Relaxed structures from a DFT study of Mg on W's site at the 1/2⟨111⟩ screw dislocation in W (Im-3m)

They can include metastable forms and reference structures, such as a clean host or a free molecule. Learned potentials proposed many of the starting structures, and made any amorphous part.

The defect in the dipole's cell (MgW692), relaxed in PBEsol with the first 510 atoms held:
693
Lattice="27.0911 -24.573 1.3645 27.0911 24.573 -1.3645 0 0 8.1959" pbc="T T T"
W 27.739 21.22 -1.048
W 14.846 12.286 -0.56
W 38.057 12.286 -0.622
W 18.725 10.058 -0.394
W 34.188 10.056 -0.444
W 18.725 14.513 -0.394
W 34.188 14.516 -0.444
W 18.73 5.598 -0.292
W 22.596 7.825 -0.271
W 30.321 7.82 -0.297
W 26.46 10.053 -0.285
W 22.595 12.285 -0.315
W 30.324 12.285 -0.341
W 26.46 14.517 -0.285
W 22.596 16.746 -0.27
W 30.321 16.75 -0.297
W 30.312 3.35 -0.165
W 26.457 5.587 -0.202
W 26.457 18.983 -0.201
W 30.312 21.222 -0.164
W 18.73 1.13 -0.056
W 9.648 3.382 -0.082
W 22.593 3.359 -0.137
W 44.512 5.593 -0.102
W 26.447 1.117 -0.048
W 26.448 23.455 -0.047
W 40.648 3.377 0.072
W 9.663 7.834 0.073
W 34.16 -3.37 0.227
W 14.889 -1.138 0.218
W 38.027 -1.144 0.23
W 40.638 7.83 0.151
W 47.11 -3.366 0.29
W 13.558 5.616 0.33
W 13.552 10.061 0.293
W 4.501 -1.111 0.377
W 43.255 -1.134 0.372
W 50.966 -1.122 0.412
W 36.764 5.599 0.416
W 36.767 10.057 0.356
W 36.767 14.515 0.355
W 14.84 -5.6 0.491
W 8.349 1.134 0.536
W 47.103 1.11 0.531
W 17.436 7.83 0.506
W 32.897 7.823 0.546
W 17.432 12.285 0.46
W 32.9 12.285 0.502
W 32.897 16.749 0.546
W 38.052 -10.062 0.614
W 38.046 -5.617 0.577
W 4.494 3.365 0.618
W 21.306 10.056 0.584
W 29.036 10.053 0.603
W 25.172 12.285 0.616
W 21.306 14.514 0.584
W 29.035 14.518 0.603
W 13.577 1.143 0.677
W 36.715 1.137 0.689
W 17.444 3.369 0.681
W 32.885 3.353 0.693
W 21.307 5.595 0.679
W 29.031 5.586 0.688
W 25.172 7.822 0.658
W 25.172 16.748 0.659
W 21.307 18.976 0.68
W 29.031 18.985 0.689
W 10.966 -7.831 0.756
W 41.941 -7.835 0.835
W 10.956 -3.378 0.835
W 25.167 3.355 0.781
W 43.236 3.365 0.773
W 25.166 21.217 0.783
W 21.302 1.125 0.865
W 29.02 1.113 0.852
W 8.365 5.604 0.854
W 43.219 7.826 0.924
W 7.092 -5.594 1.009
W 41.956 -3.383 0.989
W 17.446 -1.116 1.026
W 32.874 -1.131 0.963
W 45.821 -5.601 1.074
W 39.346 1.143 1.141
W 12.257 3.415 1.137
W 39.347 5.603 1.138
W 12.257 7.837 1.137
W 39.348 10.059 1.138
W 32.874 -18.973 1.198
W 49.684 -3.36 1.23
W 7.067 -1.116 1.246
W 36.739 -3.383 1.285
W 45.821 -1.131 1.311
W 16.141 10.059 1.327
W 35.477 12.286 1.317
W 16.141 14.512 1.328
W 36.754 -7.834 1.438
W 13.556 -3.378 1.437
W 3.211 1.126 1.408
W 49.675 1.114 1.422
W 16.149 5.603 1.419
W 35.477 7.826 1.351
W 35.476 16.746 1.351
W 13.547 -12.287 1.528
W 36.758 -12.287 1.467
W 13.547 -7.831 1.515
W 35.459 3.365 1.501
W 20.017 7.828 1.501
W 23.884 10.054 1.53
W 31.611 10.053 1.461
W 20.015 12.285 1.454
W 27.748 12.285 1.518
W 23.884 14.516 1.531
W 31.611 14.518 1.461
W 20.017 16.743 1.502
W 10.935 1.141 1.594
W 41.98 1.137 1.584
W 7.069 3.37 1.591
W 45.81 3.354 1.582
W 23.882 5.591 1.617
W 31.605 5.588 1.551
W 27.747 7.82 1.56
W 27.747 16.75 1.561
W 23.882 18.98 1.618
W 31.605 18.983 1.552
W 40.643 -10.062 1.658
W 40.648 -5.617 1.696
W 16.163 1.133 1.737
W 31.592 1.111 1.744
W 20.019 3.365 1.655
W 27.739 3.351 1.683
W 27.739 21.22 1.684
W 9.673 -5.6 1.781
W 23.876 1.121 1.778
W 27.728 -23.452 1.859
W 44.527 -7.831 1.871
W 35.441 -1.134 1.903
W 10.956 5.617 1.943
W 41.931 5.599 1.859
W 41.928 10.058 1.919
W 23.865 -21.221 1.955
W 44.535 -3.37 2.048
W 40.669 -1.142 2.046
W 5.793 -3.355 2.058
W 16.145 -3.365 2.138
W 9.624 -1.138 2.056
W 38.057 7.83 2.124
W 38.057 12.286 2.11
W 35.455 -5.603 2.22
W 1.929 -1.114 2.218
W 48.393 -1.127 2.232
W 38.048 3.378 2.202
W 14.85 7.834 2.201
W 14.846 12.286 2.172
W 35.463 -14.513 2.311
W 5.783 1.13 2.329
W 52.247 1.117 2.321
W 18.725 10.058 2.338
W 34.188 10.056 2.288
W 18.725 14.513 2.338
W 34.188 14.516 2.288
W 44.537 1.116 2.394
W 14.865 3.382 2.354
W 48.383 3.351 2.439
W 18.73 5.598 2.44
W 34.182 5.592 2.377
W 30.321 7.82 2.435
W 26.46 10.053 2.447
W 22.595 12.285 2.417
W 30.324 12.285 2.391
W 26.46 14.517 2.447
W 30.321 16.75 2.435
W 39.348 -12.287 2.501
W 12.256 -10.059 2.502
W 39.347 -7.838 2.502
W 12.257 -5.603 2.502
W 39.347 -3.416 2.502
W 12.258 -1.144 2.499
W 26.457 5.587 2.53
W 22.596 7.825 2.461
W 22.596 16.746 2.462
W 26.457 18.983 2.531
W 34.158 1.115 2.613
W 9.648 3.382 2.65
W 22.593 3.359 2.595
W 30.312 3.35 2.567
W 44.512 5.593 2.63
W 30.312 21.222 2.568
W 18.73 1.13 2.676
W 26.447 1.117 2.684
W 26.448 23.455 2.685
W 43.239 -5.604 2.786
W 40.648 3.377 2.804
W 9.663 7.834 2.805
W 26.437 -21.217 2.856
W 8.368 -3.366 2.867
W 40.638 7.83 2.883
W 34.16 -3.37 2.959
W 47.11 -3.366 3.022
W 14.889 -1.138 2.95
W 38.027 -1.144 2.962
W 13.552 10.061 3.025
W 34.168 -16.743 3.132
W 4.501 -1.111 3.109
W 43.255 -1.134 3.104
W 50.966 -1.122 3.144
W 13.558 5.616 3.062
W 36.764 5.599 3.148
W 36.767 10.057 3.088
W 36.767 14.515 3.087
W 14.84 -5.6 3.223
W 17.436 7.83 3.238
W 17.432 12.285 3.192
W 32.9 12.285 3.234
W 38.052 -14.512 3.345
W 38.052 -10.062 3.346
W 38.046 -5.617 3.309
W 8.349 1.134 3.268
W 47.103 1.11 3.263
W 32.897 7.823 3.278
W 21.306 10.056 3.316
W 29.036 10.053 3.335
W 25.172 12.285 3.348
W 21.306 14.514 3.316
W 29.035 14.518 3.335
W 32.897 16.749 3.278
W 13.577 1.143 3.409
W 36.715 1.138 3.421
W 4.494 3.365 3.35
W 17.444 3.369 3.413
W 32.885 3.353 3.425
W 21.307 5.595 3.411
W 29.031 5.586 3.42
W 25.172 7.822 3.39
W 25.172 16.748 3.391
W 21.307 18.976 3.412
W 29.031 18.985 3.421
W 10.966 -7.831 3.488
W 25.167 3.355 3.513
W 43.236 3.365 3.505
W 25.166 21.217 3.515
W 41.941 -7.835 3.567
W 10.956 -3.378 3.567
W 21.302 1.125 3.597
W 29.02 1.113 3.584
W 8.365 5.604 3.586
W 7.092 -5.594 3.741
W 41.956 -3.383 3.721
W 32.874 -1.131 3.695
W 43.219 7.826 3.656
W 29.011 -21.213 3.774
W 45.821 -5.601 3.806
W 17.446 -1.116 3.758
W 32.874 -18.973 3.93
W 39.346 1.143 3.873
W 12.257 3.415 3.869
W 39.347 5.603 3.87
W 12.257 7.837 3.869
W 39.348 10.059 3.87
W 36.739 -3.383 4.017
W 49.684 -3.36 3.962
W 7.067 -1.116 3.978
W 45.821 -1.131 4.042
W 35.477 12.286 4.049
W 3.211 1.126 4.14
W 35.477 7.826 4.083
W 16.141 10.059 4.059
W 16.141 14.512 4.06
W 35.476 16.746 4.083
W 36.758 -12.287 4.199
W 13.547 -7.831 4.247
W 36.754 -7.834 4.17
W 13.556 -3.378 4.169
W 49.675 1.114 4.154
W 35.459 3.365 4.233
W 16.149 5.603 4.151
W 20.017 7.828 4.233
W 31.611 10.053 4.193
W 20.015 12.285 4.186
W 31.611 14.518 4.193
W 20.017 16.743 4.234
W 13.547 -12.287 4.26
W 10.935 1.141 4.326
W 41.98 1.137 4.316
W 7.069 3.37 4.323
W 45.811 3.354 4.314
W 23.882 5.591 4.349
W 31.605 5.588 4.283
W 27.747 7.82 4.292
W 23.884 10.054 4.262
W 27.748 12.285 4.25
W 23.884 14.516 4.263
W 27.747 16.75 4.293
W 31.605 18.983 4.283
W 40.643 -10.062 4.39
W 40.648 -5.617 4.428
W 20.019 3.365 4.387
W 27.739 3.351 4.415
W 23.882 18.98 4.35
W 27.739 21.22 4.416
W 9.673 -5.6 4.513
W 16.163 1.133 4.469
W 23.876 1.121 4.51
W 31.592 1.111 4.475
W 27.728 -23.452 4.591
W 44.527 -7.831 4.603
W 35.441 -1.134 4.635
W 41.931 5.599 4.591
W 23.865 -21.221 4.687
W 10.956 5.617 4.675
W 41.928 10.058 4.651
W 5.793 -3.355 4.79
W 44.535 -3.37 4.78
W 9.624 -1.138 4.788
W 40.669 -1.142 4.778
W 38.057 12.286 4.842
W 16.145 -3.365 4.87
W 38.048 3.378 4.934
W 14.85 7.834 4.933
W 38.057 7.83 4.856
W 14.846 12.286 4.904
W 35.463 -14.513 5.043
W 35.455 -5.603 4.952
W 1.929 -1.114 4.95
W 48.393 -1.127 4.964
W 34.188 10.056 5.02
W 34.188 14.516 5.02
W 5.783 1.13 5.061
W 44.537 1.116 5.126
W 52.247 1.117 5.053
W 14.865 3.382 5.086
W 34.182 5.592 5.109
W 18.725 10.058 5.07
W 22.595 12.285 5.149
W 30.324 12.285 5.123
W 18.725 14.513 5.07
W 39.348 -12.287 5.233
W 12.256 -10.059 5.234
W 39.347 -7.838 5.234
W 12.257 -5.603 5.234
W 39.347 -3.416 5.234
W 12.258 -1.144 5.231
W 48.383 3.351 5.171
W 18.73 5.598 5.172
W 22.596 7.825 5.193
W 30.321 7.82 5.167
W 26.46 10.053 5.179
W 26.46 14.517 5.179
W 22.596 16.746 5.194
W 30.321 16.75 5.167
W 34.158 1.115 5.345
W 22.593 3.359 5.327
W 30.312 3.35 5.299
W 26.457 5.587 5.262
W 26.457 18.983 5.263
W 30.312 21.222 5.3
W 18.73 1.13 5.408
W 26.447 1.117 5.416
W 9.648 3.382 5.382
W 44.512 5.593 5.362
W 26.448 23.455 5.417
W 43.239 -5.604 5.518
W 40.648 3.377 5.536
W 9.663 7.834 5.537
W 26.437 -21.217 5.588
W 8.368 -3.366 5.599
W 40.638 7.83 5.615
W 34.16 -3.37 5.691
W 14.889 -1.138 5.682
W 38.027 -1.144 5.694
W 47.11 -3.366 5.754
W 4.501 -1.111 5.841
W 43.255 -1.134 5.836
W 13.558 5.616 5.794
W 13.552 10.061 5.757
W 36.767 10.057 5.819
W 36.767 14.515 5.819
W 34.168 -16.743 5.864
W 50.966 -1.122 5.876
W 36.764 5.599 5.88
W 17.432 12.285 5.924
W 14.84 -5.6 5.955
W 38.046 -5.617 6.041
W 8.349 1.134 6
W 47.103 1.11 5.995
W 17.436 7.83 5.97
W 32.897 7.823 6.01
W 21.306 10.056 6.048
W 32.9 12.285 5.966
W 21.306 14.514 6.048
W 32.897 16.749 6.01
W 38.052 -14.512 6.077
W 38.052 -10.062 6.078
W 13.577 1.143 6.141
W 4.494 3.365 6.082
W 17.444 3.369 6.145
W 21.307 5.595 6.143
W 25.172 7.822 6.122
W 29.036 10.053 6.067
W 25.172 12.285 6.08
W 29.035 14.518 6.067
W 25.172 16.748 6.123
W 21.307 18.976 6.144
W 10.966 -7.831 6.22
W 36.715 1.138 6.153
W 25.167 3.355 6.245
W 32.885 3.353 6.157
W 43.236 3.365 6.237
W 29.031 5.586 6.152
W 29.031 18.985 6.153
W 25.166 21.217 6.247
W 41.941 -7.835 6.299
W 10.956 -3.378 6.299
W 21.302 1.125 6.329
W 29.02 1.113 6.316
W 8.365 5.604 6.318
W 32.874 -1.131 6.427
W 43.219 7.826 6.388
W 29.011 -21.213 6.506
W 7.092 -5.594 6.473
W 45.821 -5.601 6.538
W 41.956 -3.383 6.453
W 17.446 -1.116 6.49
W 39.346 1.143 6.604
W 12.257 3.415 6.601
W 39.347 5.603 6.602
W 12.257 7.837 6.601
W 39.348 10.059 6.602
W 32.874 -18.973 6.662
W 36.739 -3.383 6.749
W 49.684 -3.36 6.693
W 7.067 -1.116 6.71
W 45.821 -1.131 6.774
W 35.477 7.826 6.815
W 16.141 10.059 6.791
W 35.477 12.286 6.781
W 16.141 14.512 6.792
W 35.476 16.746 6.815
W 36.758 -12.287 6.931
W 36.754 -7.834 6.902
W 13.556 -3.378 6.901
W 3.211 1.126 6.872
W 49.675 1.114 6.886
W 16.149 5.603 6.883
W 31.611 10.053 6.925
W 20.015 12.285 6.918
W 31.611 14.518 6.926
W 13.547 -12.287 6.992
W 13.547 -7.831 6.979
W 41.98 1.137 7.048
W 35.459 3.365 6.965
W 45.81 3.354 7.046
W 31.605 5.588 7.015
W 20.017 7.828 6.965
W 27.747 7.82 7.024
W 23.884 10.054 6.994
W 27.748 12.285 6.982
W 23.884 14.516 6.995
W 20.017 16.743 6.966
W 27.747 16.75 7.025
W 31.605 18.983 7.016
W 40.643 -10.062 7.122
W 10.935 1.141 7.058
W 7.069 3.37 7.055
W 20.019 3.365 7.119
W 27.739 3.351 7.147
W 23.882 5.591 7.081
W 23.882 18.98 7.082
W 9.673 -5.6 7.245
W 40.648 -5.617 7.16
W 16.163 1.133 7.201
W 23.876 1.121 7.242
W 31.592 1.111 7.208
W 27.728 -23.452 7.323
W 44.527 -7.831 7.335
W 41.931 5.599 7.323
W 23.865 -21.221 7.419
W 35.441 -1.134 7.367
W 10.956 5.617 7.407
W 41.928 10.058 7.383
W 5.793 -3.355 7.522
W 44.535 -3.37 7.512
W 9.624 -1.138 7.52
W 40.669 -1.142 7.51
W 16.145 -3.365 7.602
W 38.057 7.83 7.588
W 35.455 -5.603 7.684
W 1.929 -1.114 7.682
W 48.393 -1.127 7.696
W 38.048 3.378 7.666
W 14.85 7.834 7.665
W 35.463 -14.513 7.775
W 5.783 1.13 7.793
W 52.247 1.117 7.785
W 14.865 3.382 7.819
W 34.182 5.592 7.841
W 44.537 1.116 7.858
W 48.383 3.351 7.903
W 39.348 -12.287 7.966
W 12.256 -10.059 7.966
W 39.347 -7.838 7.966
W 12.257 -5.603 7.966
W 39.347 -3.416 7.966
W 12.258 -1.144 7.963
W 34.158 1.115 8.077
W 43.239 -5.604 8.25
W 26.437 -21.217 8.32
W 8.368 -3.366 8.331
W 34.168 -16.743 8.596
W 38.052 -14.512 8.809
W 29.011 -21.213 9.238
W 18.719 -3.354 0.215
W 47.09 5.588 0.722
W 29.01 -3.361 1.043
W 25.157 -1.118 0.955
W 25.147 -18.984 1.108
W 25.147 -5.585 1.106
W 21.293 -3.352 1.073
W 21.283 -16.75 1.206
W 29.008 -16.746 1.176
W 25.144 -14.521 1.192
W 21.277 -12.288 1.249
W 29.013 -12.288 1.223
Mg 25.148 -10.054 1.191
W 21.279 -7.819 1.204
W 29.011 -7.825 1.177
W 32.873 -5.599 1.199
W 32.879 -14.514 1.301
W 17.418 -10.056 1.348
W 32.878 -10.059 1.302
W 17.422 -5.593 1.262
W 17.416 -14.516 1.351
W 20.012 -1.11 1.895
W 27.729 -1.122 1.86
W 27.722 -18.981 2.021
W 27.724 -5.589 2.026
W 23.865 -3.353 1.954
W 31.585 -3.366 1.984
W 23.857 -16.75 2.078
W 31.587 -16.744 2.137
W 27.723 -14.521 2.114
W 23.838 -12.317 2.135
W 27.756 -10.058 2.122
W 23.838 -7.79 2.088
W 31.586 -7.829 2.137
W 20 -5.589 2.086
W 19.994 -14.518 2.177
W 31.589 -12.285 2.184
W 19.99 -10.054 2.184
W 16.127 -12.286 2.322
W 35.465 -10.06 2.311
W 16.128 -7.827 2.288
W 22.584 -1.113 2.786
W 30.302 -1.127 2.774
W 22.573 -5.587 2.948
W 18.718 -3.353 2.946
W 26.438 -3.357 2.858
W 22.573 -18.987 2.95
W 30.297 -18.976 2.96
W 26.433 -16.749 2.981
W 22.569 -14.518 3.034
W 26.42 -12.267 3.01
W 22.591 -10.054 3.021
W 26.418 -7.846 2.963
W 30.296 -5.596 2.96
W 18.706 -16.75 3.093
W 30.298 -14.516 3.056
W 18.704 -12.286 3.138
W 30.297 -10.057 3.053
W 18.706 -7.824 3.094
W 34.169 -7.83 3.133
W 34.173 -12.286 3.179
W 14.838 -10.058 3.284
W 47.091 5.589 3.455
W 25.157 -1.119 3.687
W 25.147 -18.983 3.84
W 25.151 -5.585 3.842
W 29.012 -3.359 3.776
W 21.291 -3.349 3.804
W 21.282 -16.753 3.937
W 29.009 -16.748 3.91
W 25.147 -14.522 3.927
W 21.277 -7.822 3.94
W 29.01 -7.821 3.912
W 32.873 -5.6 3.931
W 32.878 -14.513 4.033
W 21.274 -12.286 3.985
W 29.012 -12.292 3.959
W 25.143 -10.057 3.962
W 32.881 -10.058 4.034
W 17.423 -5.593 3.995
W 17.417 -14.516 4.083
W 17.415 -10.056 4.083
W 20.012 -1.112 4.627
W 27.729 -1.121 4.592
W 23.864 -3.352 4.684
W 31.586 -3.365 4.715
W 27.721 -18.982 4.753
W 23.856 -16.751 4.808
W 27.717 -14.513 4.84
W 27.727 -10.056 4.841
W 23.853 -7.816 4.809
W 20 -5.587 4.817
W 27.719 -5.597 4.751
W 31.588 -16.745 4.869
W 19.994 -14.52 4.907
W 23.851 -12.293 4.854
W 31.59 -12.284 4.915
W 19.998 -10.054 4.91
W 31.587 -7.83 4.867
W 35.464 -10.06 5.043
W 16.127 -7.826 5.019
W 16.126 -12.287 5.053
W 22.585 -1.113 5.519
W 30.302 -1.127 5.506
W 26.44 -3.356 5.591
W 22.574 -18.987 5.683
W 30.297 -18.976 5.692
W 26.434 -16.749 5.715
W 26.436 -7.816 5.709
W 22.576 -5.591 5.682
W 30.295 -5.595 5.693
W 18.718 -3.354 5.679
W 18.706 -16.75 5.826
W 22.571 -14.514 5.769
W 30.297 -14.517 5.789
W 26.435 -12.293 5.755
W 22.56 -10.054 5.768
W 30.292 -10.057 5.787
W 18.707 -7.825 5.827
W 18.704 -12.285 5.872
W 34.173 -12.287 5.911
W 34.169 -7.83 5.866
W 14.838 -10.058 6.016
W 47.091 5.59 6.187
W 25.157 -1.119 6.418
W 21.291 -3.35 6.535
W 29.012 -3.358 6.506
W 25.147 -18.983 6.572
W 29.01 -16.749 6.64
W 25.144 -10.053 6.617
W 29.014 -7.827 6.637
W 25.144 -5.584 6.566
W 21.282 -16.752 6.668
W 25.14 -14.522 6.652
W 21.278 -12.291 6.709
W 29.015 -12.285 6.683
W 21.281 -7.816 6.664
W 17.422 -5.593 6.726
W 32.873 -5.599 6.662
W 17.417 -14.516 6.815
W 32.878 -14.514 6.765
W 17.414 -10.056 6.814
W 32.881 -10.059 6.764
W 27.729 -1.121 7.325
W 23.865 -3.352 7.418
W 31.586 -3.365 7.448
W 20.013 -1.112 7.359
W 27.722 -18.982 7.485
W 23.857 -16.751 7.542
W 19.999 -5.588 7.55
W 27.721 -5.592 7.486
W 31.587 -16.745 7.602
W 19.994 -14.519 7.641
W 27.72 -14.517 7.574
W 23.868 -12.264 7.601
W 31.589 -12.285 7.648
W 19.993 -10.054 7.644
W 27.695 -10.056 7.587
W 23.868 -7.841 7.555
W 31.587 -7.829 7.601
W 16.126 -12.287 7.786
W 35.463 -10.06 7.776
W 16.127 -7.826 7.752
W 30.303 -1.125 8.238
W 26.437 -3.357 8.322
W 22.584 -1.114 8.251
W 22.573 -18.986 8.415
W 30.298 -18.978 8.424
W 26.433 -16.748 8.445
W 26.449 -7.792 8.427
W 22.572 -5.583 8.407
W 30.295 -5.597 8.424
W 22.567 -14.522 8.494
W 30.297 -14.515 8.519
W 26.45 -12.318 8.474
W 22.532 -10.052 8.489
W 30.303 -10.057 8.513
W 18.707 -16.75 8.558
W 18.705 -12.285 8.602
W 34.172 -12.286 8.643
W 18.708 -7.824 8.557
W 34.168 -7.83 8.598
W 14.836 -10.058 8.748
